Relaxed crystal structures

KCN (Pmmn), relaxed in r2SCAN:
{"group": "Pmmn", "origin": 1, "cell": {"a": 4.2, "b": 6.083, "c": 5.299}, "sites": [["K", "2b", 0, 0.5, 0.2753], ["C", "2a", 0, 0, 0.1406], ["N", "2a", 0, 0, 0.3612]]}

Li2C2 (Immm), relaxed in r2SCAN:
{"group": "Immm", "cell": {"a": 3.611, "b": 4.823, "c": 5.358}, "sites": [["Li", "4j", 0, 0.5, 0.2387], ["C", "4g", 0, 0.1295, 0]]}

Cs4(CN)Br3 (R3m), relaxed in r2SCAN:
{"group": "R3m", "cell": {"a": 12.05, "c": 7.683}, "sites": [["Cs", "3a", 0, 0, 0.505], ["Cs", "9b", 0.4967, 0.5033, 0.5104], ["Br", "9b", 0.4993, 0.5007, 0.0059], ["C", "3a", 0, 0, 0.0714], ["N", "3a", 0, 0, 0.919]]}

Cs4(CN)I3 (R3m), relaxed in r2SCAN:
{"group": "R3m", "cell": {"a": 12.885, "c": 7.929}, "sites": [["Cs", "3a", 0, 0, 0.505], ["Cs", "9b", 0.4862, 0.5138, 0.5346], ["I", "9b", 0.4977, 0.5023, 0.0225], ["C", "3a", 0, 0, 0.069], ["N", "3a", 0, 0, 0.9212]]}

Cs4(CN)Cl3 (Aem2), relaxed in r2SCAN:
{"group": "Aem2", "cell": {"a": 11.894, "b": 11.63, "c": 8.408}, "sites": [["Cs", "4c", 0.0049, 0.25, 0], ["Cs", "4c", 0.4931, 0.25, 0.4598], ["Cs", "8d", 0.2506, 0.0026, 0.9828], ["C", "4c", 0.22, 0.25, 0.2723], ["N", "4c", 0.2889, 0.25, 0.1732], ["Cl", "4a", 0, 0, 0.2409], ["Cl", "4b", 0.5, 0, 0.2218], ["Cl", "4c", 0.2502, 0.25, 0.7289]]}

Cs4CI3 (Cmmm), relaxed in r2SCAN:
{"group": "Cmmm", "cell": {"a": 13.131, "b": 12.975, "c": 9.124}, "sites": [["Cs", "8o", 0.238, 0, 0.2295], ["Cs", "8n", 0, 0.2157, 0.2203], ["C", "4g", 0.048, 0, 0], ["I", "4e", 0.25, 0.25, 0], ["I", "4f", 0.25, 0.25, 0.5], ["I", "2d", 0, 0, 0.5], ["I", "2b", 0.5, 0, 0]]}

Cs4CI3 (R-3m), relaxed in r2SCAN:
{"group": "R-3m", "cell": {"a": 12.963, "c": 16.011}, "sites": [["Cs", "6c", 0, 0, 0.2426], ["Cs", "18h", 0.1461, 0.8539, 0.0776], ["C", "6c", 0, 0, 0.0394], ["I", "9d", 0.5, 0, 0.5], ["I", "9e", 0.5, 0, 0]]}

BaCI (P-3m1), relaxed in SCAN:
{"group": "P-3m1", "cell": {"a": 4.694, "c": 11.66}, "sites": [["Ba", "2d", "1/3", "2/3", 0.1716], ["I", "2d", "1/3", "2/3", 0.6526], ["C", "2c", 0, 0, 0.0539]]}

Rb8C2I3Br3 (R-3m), relaxed in r2SCAN:
{"group": "R-3m", "cell": {"a": 12.021, "c": 15.071}, "sites": [["Rb", "6c", 0, 0, 0.2416], ["Rb", "18h", 0.1445, 0.8555, 0.0788], ["C", "6c", 0, 0, 0.0417], ["Br", "9d", 0.5, 0, 0.5], ["I", "9e", 0.5, 0, 0]]}

Cs5CI4 (P-1), relaxed in r2SCAN:
{"group": "P-1", "cell": {"a": 10.275, "b": 10.229, "c": 10.161, "alpha": 78.39, "beta": 67.56, "gamma": 90.29}, "sites": [["Cs", "2i", -0.0101, 0.2139, 0.22], ["Cs", "2i", 0.1955, 0.3155, 0.7761], ["Cs", "2i", 0.1918, 0.8746, 0.2172], ["Cs", "2i", 0.6076, 0.0406, 0.2509], ["Cs", "2i", 0.4269, 0.4462, 0.2428], ["C", "2i", -0.065, -0.0025, 0.039], ["I", "2i", 0.806, 0.8753, 0.5137], ["I", "2i", 0.418, 0.2029, -0.0028], ["I", "2i", 0.8153, 0.4216, -0.0356], ["I", "2i", 0.6322, 0.3079, 0.4926]]}

Cs5CBr4 (P-1), relaxed in r2SCAN:
{"group": "P-1", "cell": {"a": 9.75, "b": 9.651, "c": 9.604, "alpha": 78.63, "beta": 67.7, "gamma": 90.49}, "sites": [["Cs", "2i", -0.0137, 0.223, 0.2317], ["Cs", "2i", 0.1981, 0.3236, 0.7733], ["Cs", "2i", 0.1987, 0.872, 0.2225], ["Cs", "2i", 0.594, 0.0414, 0.2577], ["Cs", "2i", 0.4257, 0.4461, 0.241], ["C", "2i", -0.0679, 0.0015, 0.0405], ["Br", "2i", 0.8075, 0.8732, 0.512], ["Br", "2i", 0.4162, 0.2034, -0.003], ["Br", "2i", 0.8134, 0.4208, -0.0343], ["Br", "2i", 0.6262, 0.3086, 0.4947]]}

Cs4(CN)Br3 (Aem2), relaxed in r2SCAN:
{"group": "Aem2", "cell": {"a": 12.217, "b": 12.08, "c": 8.68}, "sites": [["Cs", "4c", 0.0036, 0.25, 0], ["Cs", "4c", 0.4932, 0.25, 0.4721], ["Cs", "8d", 0.2506, 0.0042, 0.9914], ["C", "4c", 0.2206, 0.25, 0.275], ["N", "4c", 0.2893, 0.25, 0.181], ["Br", "4a", 0, 0, 0.2447], ["Br", "4b", 0.5, 0, 0.2329], ["Br", "4c", 0.25, 0.25, 0.7353]]}
